Relaxed structures: I4/mmm MoSi2(001) on P4/mmm BaNb4O6(001)

9 cells of MoSi2(001) on 5 of BaNb4O6(001), with [010] along [120]; the film is strained by −2.5% and −2.5% in the plane and +1.4% along its normal. The learned potential PET-MAD placed the film on the substrate, for up to three pairs of terminations. DFT then relaxed up to 6 Å on each side of the interface, with the rest of the substrate held and the rest of the film rigid, and the same atoms of each slab alone.

The interface (10 Ba, 27 Mo, 40 Nb, 60 O and 54 Si atoms), relaxed in r2SCAN+rVV10:
191
Lattice="4.1809 8.3617 0 -8.3617 4.1809 0 0 0 40.32" pbc="T T F"
O -2.095 2.09 6.576
O -6.276 6.27 6.576
O -2.095 6.27 6.576
O 2.086 6.27 6.576
O -2.095 10.451 6.576
Ba -8.36 4.182 6.683
Ba -4.179 4.182 6.683
Ba 0.002 4.182 6.683
Ba -4.179 8.363 6.683
Ba 0.002 8.363 6.683
O -4.181 2.092 8.522
O 0 2.092 8.522
O -6.273 4.18 8.522
O -2.092 4.18 8.522
O 2.088 4.18 8.522
O -4.181 6.273 8.522
O 0 6.273 8.522
O -2.092 8.361 8.522
O 2.088 8.361 8.522
O -4.181 10.454 8.522
Nb -2.09 2.091 8.616
Nb -6.271 6.272 8.616
Nb -2.09 6.272 8.616
Nb 2.091 6.272 8.616
Nb -2.09 10.453 8.616
O -4.181 4.178 10.629
O -0.001 4.178 10.629
O -4.181 8.359 10.629
O -0.001 8.359 10.629
O 4.18 8.359 10.629
Nb -0.002 2.088 10.654
Nb -6.269 4.183 10.655
Nb -2.089 4.183 10.655
Nb 2.092 4.183 10.655
Nb -4.183 6.269 10.654
Nb -0.002 6.269 10.654
Nb -2.089 8.364 10.655
Nb 2.092 8.364 10.655
Nb -4.183 10.45 10.654
Nb -0.002 10.45 10.654
Nb -2.09 2.09 12.669
Nb -6.271 6.271 12.669
Nb -2.09 6.271 12.669
Nb 2.09 6.271 12.669
Nb -2.09 10.452 12.669
O -4.181 2.09 12.761
O 0 2.09 12.761
O -6.271 4.181 12.761
O -2.09 4.181 12.761
O 2.09 4.181 12.761
O -4.181 6.271 12.761
O 0 6.271 12.761
O -2.09 8.362 12.761
O 2.09 8.362 12.761
O -4.181 10.452 12.761
Ba 0 0 14.748
O -2.09 2.09 14.748
Ba -4.181 4.181 14.748
Ba 0 4.181 14.748
O -6.271 6.271 14.748
O -2.09 6.271 14.748
O 2.09 6.271 14.748
Ba -4.181 8.362 14.748
Ba 0 8.362 14.748
O -2.09 10.452 14.748
O 0 2.09 16.71
O -0.009 6.253 16.701
O -6.254 8.353 16.701
O -2.091 8.361 16.71
O 2.073 8.37 16.701
O -4.172 10.469 16.701
O -4.187 2.103 16.754
Nb -2.103 2.106 16.845
O -6.258 4.187 16.754
O -2.104 4.174 16.754
Nb -6.259 6.255 16.845
O -4.175 6.257 16.754
Nb -2.106 6.258 16.846
Nb 2.09 6.271 16.832
Nb -2.074 10.464 16.845
Nb 0 2.09 18.836
Nb -0.015 6.266 18.811
Nb -6.267 8.346 18.81
Nb -2.09 8.361 18.836
Nb 2.086 8.375 18.81
Nb -4.167 10.457 18.81
O 0.001 0.007 18.855
Nb -2.105 4.141 18.934
Nb -6.256 4.219 18.933
O -4.181 4.181 18.926
O -0.001 4.173 18.856
Nb -4.142 6.256 18.933
O -4.173 8.36 18.855
O -0.007 8.363 18.855
Nb -0.039 10.467 18.933
Nb 2.091 6.271 20.782
O 0.001 2.09 20.867
O -2.086 4.066 20.919
O -6.275 4.295 20.918
O 0.038 6.245 20.856
O -4.067 6.275 20.919
O 2.065 8.324 20.856
O -6.246 8.399 20.855
O -2.09 8.362 20.867
O -0.114 10.447 20.919
O -4.218 10.477 20.855
Nb -2.038 1.948 21.306
Nb -1.948 6.324 21.306
Nb -6.322 6.414 21.306
Nb -2.232 10.401 21.305
Si -0.698 0.807 23.383
Si -3.49 2.144 23.421
Si 0.701 3.374 23.383
Si -6.217 3.491 23.421
Si -2.143 4.87 23.421
Si -4.869 6.218 23.421
Si 2.091 6.271 23.384
Si -0.805 7.662 23.383
Si -3.373 9.062 23.383
Mo -0.029 5.581 24.637
Mo -5.58 8.331 24.637
Mo 1.402 8.392 24.637
Mo -4.149 11.142 24.637
Mo -1.381 2.818 24.691
Mo -4.18 4.181 24.71
Mo -6.978 5.543 24.69
Mo -2.817 6.979 24.69
Mo -1.361 9.745 24.691
Si -0.698 0.688 25.943
Si 0.701 3.493 25.943
Si 2.092 6.271 25.908
Si -0.687 7.662 25.943
Si -3.492 9.061 25.943
Si -3.471 2.092 25.971
Si -6.269 3.472 25.971
Si -2.091 4.889 25.971
Si -4.888 6.27 25.971
Si -1.384 2.789 27.284
Si -4.18 4.181 27.293
Si -6.975 5.572 27.284
Si 0.007 5.578 27.269
Si -2.788 6.976 27.284
Si -5.577 8.367 27.269
Si 1.398 8.356 27.27
Si -1.39 9.747 27.284
Si -4.186 11.145 27.269
Mo -0.696 0.697 28.605
Mo -3.483 2.09 28.605
Mo -6.27 3.484 28.605
Mo 0.698 3.484 28.605
Mo -2.089 4.878 28.605
Mo -4.876 6.271 28.605
Mo 2.092 6.271 28.605
Mo -0.696 7.665 28.605
Mo -3.483 9.059 28.605
Si -1.392 2.787 29.9
Si -4.179 4.181 29.9
Si -6.966 5.574 29.9
Si 0.002 5.574 29.9
Si -2.785 6.968 29.9
Si -5.573 8.362 29.9
Si 1.395 8.362 29.9
Si -1.392 9.755 29.9
Si -4.179 11.149 29.9
Si -0.695 0.696 31.22
Si -3.482 2.089 31.22
Si -6.269 3.483 31.22
Si 0.699 3.483 31.22
Si -2.088 4.877 31.22
Si -4.875 6.27 31.22
Si 2.093 6.27 31.22
Si -0.695 7.664 31.22
Si -3.482 9.057 31.22
Mo -1.391 2.786 32.471
Mo -4.179 4.18 32.471
Mo -6.966 5.573 32.471
Mo 0.002 5.573 32.471
Mo -2.785 6.967 32.471
Mo -5.572 8.361 32.471
Mo 1.396 8.36 32.471
Mo -1.392 9.754 32.471
Mo -4.179 11.148 32.471
Si -0.692 0.697 33.768
Si -3.479 2.091 33.768
Si -6.267 3.485 33.768
Si 0.702 3.485 33.768
Si -2.086 4.878 33.768
Si -4.873 6.272 33.768
Si 2.095 6.272 33.768
Si -0.692 7.666 33.768
Si -3.479 9.059 33.768

The strained slab of I4/mmm MoSi2(001) alone (27 Mo and 54 Si atoms), relaxed in r2SCAN+rVV10:
81
Lattice="4.1809 8.3617 0 -8.3617 4.1809 0 0 0 24" pbc="T T F"
Si -0.693 0.698 6.842
Si -3.481 2.092 6.842
Si -6.268 3.485 6.842
Si 0.7 3.485 6.842
Si -2.087 4.879 6.842
Si -4.874 6.272 6.842
Si 2.094 6.272 6.842
Si -0.693 7.666 6.842
Si -3.481 9.06 6.842
Mo -1.39 2.788 8.075
Mo -4.178 4.182 8.075
Mo -6.965 5.576 8.075
Mo 0.003 5.576 8.075
Mo -2.784 6.969 8.075
Mo -5.571 8.363 8.075
Mo 1.397 8.363 8.075
Mo -1.39 9.757 8.075
Mo -4.178 11.15 8.075
Si -0.694 0.698 9.366
Si -3.481 2.092 9.366
Si -6.268 3.485 9.366
Si 0.7 3.485 9.366
Si -2.087 4.879 9.366
Si -4.874 6.273 9.366
Si 2.094 6.272 9.366
Si -0.694 7.666 9.366
Si -3.481 9.06 9.366
Si -1.391 2.789 10.687
Si -4.178 4.182 10.687
Si -6.965 5.576 10.687
Si 0.003 5.576 10.687
Si -2.784 6.969 10.687
Si -5.571 8.363 10.687
Si 1.397 8.363 10.687
Si -1.391 9.757 10.687
Si -4.178 11.15 10.687
Mo -0.694 0.698 12.001
Mo -3.481 2.092 12.001
Mo -6.268 3.485 12.001
Mo 0.7 3.485 12.001
Mo -2.087 4.879 12.001
Mo -4.875 6.273 12.001
Mo 2.093 6.273 12.001
Mo -0.694 7.666 12.001
Mo -3.481 9.06 12.001
Si -1.39 2.789 13.295
Si -4.177 4.182 13.295
Si -6.965 5.576 13.295
Si 0.003 5.576 13.295
Si -2.784 6.97 13.295
Si -5.571 8.363 13.295
Si 1.397 8.363 13.295
Si -1.39 9.757 13.295
Si -4.177 11.15 13.295
Si -0.693 0.697 14.614
Si -3.48 2.091 14.614
Si -6.267 3.484 14.614
Si 0.701 3.484 14.614
Si -2.086 4.878 14.614
Si -4.874 6.271 14.614
Si 2.094 6.271 14.614
Si -0.693 7.665 14.614
Si -3.48 9.059 14.614
Mo -1.39 2.787 15.866
Mo -4.177 4.181 15.866
Mo -6.964 5.575 15.866
Mo 0.004 5.575 15.866
Mo -2.783 6.968 15.866
Mo -5.571 8.362 15.866
Mo 1.397 8.362 15.866
Mo -1.39 9.755 15.866
Mo -4.177 11.149 15.866
Si -0.69 0.699 17.163
Si -3.478 2.092 17.163
Si -6.265 3.486 17.163
Si 0.703 3.486 17.163
Si -2.084 4.88 17.163
Si -4.871 6.273 17.163
Si 2.097 6.273 17.163
Si -0.69 7.667 17.163
Si -3.478 9.061 17.163

The interface (10 Ba, 27 Mo, 40 Nb, 60 O and 54 Si atoms), relaxed in r2SCAN+rVV10:
191
Lattice="4.1809 8.3617 0 -8.3617 4.1809 0 0 0 40.96" pbc="T T F"
O 0 2.088 6.579
O -6.273 4.181 6.576
O -2.092 4.181 6.576
O 2.089 4.181 6.576
O -4.181 6.269 6.579
O 0 6.269 6.579
O -2.092 8.362 6.576
O 2.089 8.362 6.576
O -4.181 10.45 6.579
O 0 10.45 6.579
Nb -2.084 2.096 6.698
Nb -6.265 6.277 6.698
Nb -2.084 6.277 6.698
Nb 2.097 6.277 6.698
Nb -2.084 10.458 6.698
Nb 0.002 2.088 8.632
Nb -6.268 4.172 8.633
Nb -2.087 4.172 8.633
Nb -4.179 6.269 8.632
Nb 0.002 6.269 8.632
Nb -6.268 8.353 8.633
Nb -2.087 8.353 8.633
Nb 2.094 8.353 8.633
Nb -4.179 10.45 8.632
Nb 0.002 10.45 8.632
O -4.178 4.178 8.738
O 0.003 4.178 8.738
O -4.178 8.359 8.738
O 0.003 8.359 8.738
O -4.178 12.54 8.738
Nb -2.089 2.09 10.719
Nb -6.27 6.271 10.719
Nb -2.089 6.271 10.719
Nb 2.092 6.271 10.719
Nb -2.089 10.452 10.719
O 0 2.087 10.79
O -6.27 4.18 10.791
O -2.089 4.18 10.791
O -4.181 6.268 10.79
O 0 6.268 10.79
O -6.27 8.361 10.791
O -2.089 8.361 10.791
O 2.091 8.361 10.791
O -4.181 10.448 10.79
O 0 10.448 10.79
Ba 0 0 12.767
O -2.09 2.09 12.767
Ba -4.181 4.181 12.767
Ba 0 4.181 12.767
O -6.271 6.271 12.767
O -2.09 6.271 12.767
O 2.09 6.271 12.767
Ba -4.181 8.362 12.767
Ba 0 8.362 12.767
O -2.09 10.452 12.767
O -4.181 2.09 14.754
Nb -2.09 2.09 14.845
O 0 2.09 14.754
O -6.271 4.181 14.754
O -2.09 4.181 14.754
O 2.09 4.181 14.754
Nb -6.271 6.271 14.845
O -4.181 6.271 14.754
Nb -2.09 6.271 14.845
O 0 6.271 14.754
Nb 2.09 6.271 14.845
O -2.09 8.362 14.754
O 2.09 8.362 14.754
O -4.181 10.452 14.754
Nb -2.09 10.452 14.845
O 0 0 16.871
Nb -4.182 2.09 16.859
Nb 0 2.09 16.861
Nb -6.272 4.181 16.861
O -4.181 4.181 16.874
Nb -2.091 4.184 16.863
O 0 4.18 16.874
Nb 2.09 4.181 16.859
Nb -4.177 6.272 16.863
Nb -0.003 6.27 16.862
O -4.18 8.362 16.875
Nb -2.09 8.358 16.864
O 0 8.361 16.875
Nb 2.091 8.362 16.86
Nb -4.18 10.453 16.861
O -4.178 2.089 18.974
Nb -2.091 2.083 18.961
O -0.005 2.093 18.977
O -6.269 4.189 18.977
O -2.095 4.176 18.98
Nb -6.279 6.276 18.965
O -4.186 6.277 18.98
Nb -2.092 6.268 18.967
O 0.001 6.266 18.981
Nb 2.097 6.267 18.961
O -6.269 8.363 18.974
O -2.086 8.365 18.983
O 2.088 8.355 18.974
O -4.172 10.451 18.975
Nb -2.085 10.462 18.962
O -2.098 2.05 20.887
O -6.304 6.296 20.89
O -2.109 6.267 20.896
O 2.127 6.258 20.885
O -2.06 10.488 20.888
Ba 0.07 8.326 21.017
Ba -4.169 8.429 21.029
Ba -0.056 4.103 21.078
Ba -4.24 4.213 21.071
Ba -8.341 4.185 21.174
Si -0.447 2.007 24.083
Si -3.198 3.38 24.121
Si -6.052 4.781 24.087
Si 0.978 4.813 24.128
Si -1.845 6.175 24.137
Si -4.644 7.534 24.135
Si 2.327 7.577 24.097
Si -0.474 9 24.144
Si -3.246 10.38 24.097
Mo -2.542 1.299 25.403
Mo -5.323 2.709 25.403
Mo -8.12 4.095 25.398
Mo -1.143 4.09 25.402
Mo -3.941 5.479 25.401
Mo -6.729 6.882 25.404
Mo 0.246 6.88 25.401
Mo -2.544 8.277 25.397
Mo -5.319 9.663 25.405
Si -0.453 1.999 26.66
Si -3.232 3.393 26.666
Si -6.033 4.792 26.661
Si 0.947 4.793 26.667
Si -1.848 6.182 26.669
Si -4.633 7.572 26.668
Si 2.339 7.572 26.663
Si -0.453 8.973 26.669
Si -3.233 10.371 26.662
Si -2.539 1.303 27.995
Si -5.329 2.702 27.994
Si -8.116 4.093 27.994
Si -1.147 4.092 27.995
Si -3.936 5.485 27.994
Si -6.724 6.879 27.995
Si 0.247 6.88 27.994
Si -2.542 8.275 27.993
Si -5.325 9.668 27.994
Mo -0.451 2.002 29.321
Mo -3.238 3.396 29.321
Mo -6.025 4.79 29.321
Mo 0.943 4.79 29.321
Mo -1.844 6.183 29.321
Mo -4.631 7.577 29.321
Mo 2.337 7.577 29.321
Mo -0.451 8.97 29.321
Mo -3.238 10.364 29.321
Si -2.54 1.306 30.616
Si -5.328 2.699 30.616
Si -8.115 4.093 30.616
Si -1.147 4.093 30.616
Si -3.934 5.486 30.616
Si -6.721 6.88 30.616
Si 0.247 6.88 30.616
Si -2.54 8.274 30.616
Si -5.328 9.667 30.616
Si -0.449 2.001 31.935
Si -3.237 3.395 31.935
Si -6.024 4.788 31.935
Si 0.944 4.788 31.935
Si -1.843 6.182 31.935
Si -4.63 7.576 31.935
Si 2.338 7.576 31.935
Si -0.45 8.969 31.935
Si -3.237 10.363 31.935
Mo -2.54 1.304 33.187
Mo -5.327 2.698 33.187
Mo -8.115 4.092 33.187
Mo -1.147 4.092 33.187
Mo -3.934 5.485 33.187
Mo -6.721 6.879 33.187
Mo 0.247 6.879 33.187
Mo -2.54 8.273 33.187
Mo -5.327 9.666 33.187
Si -0.447 2.003 34.483
Si -3.234 3.397 34.483
Si -6.022 4.79 34.483
Si 0.946 4.79 34.483
Si -1.841 6.184 34.483
Si -4.628 7.577 34.483
Si 2.34 7.577 34.483
Si -0.447 8.971 34.483
Si -3.234 10.365 34.483
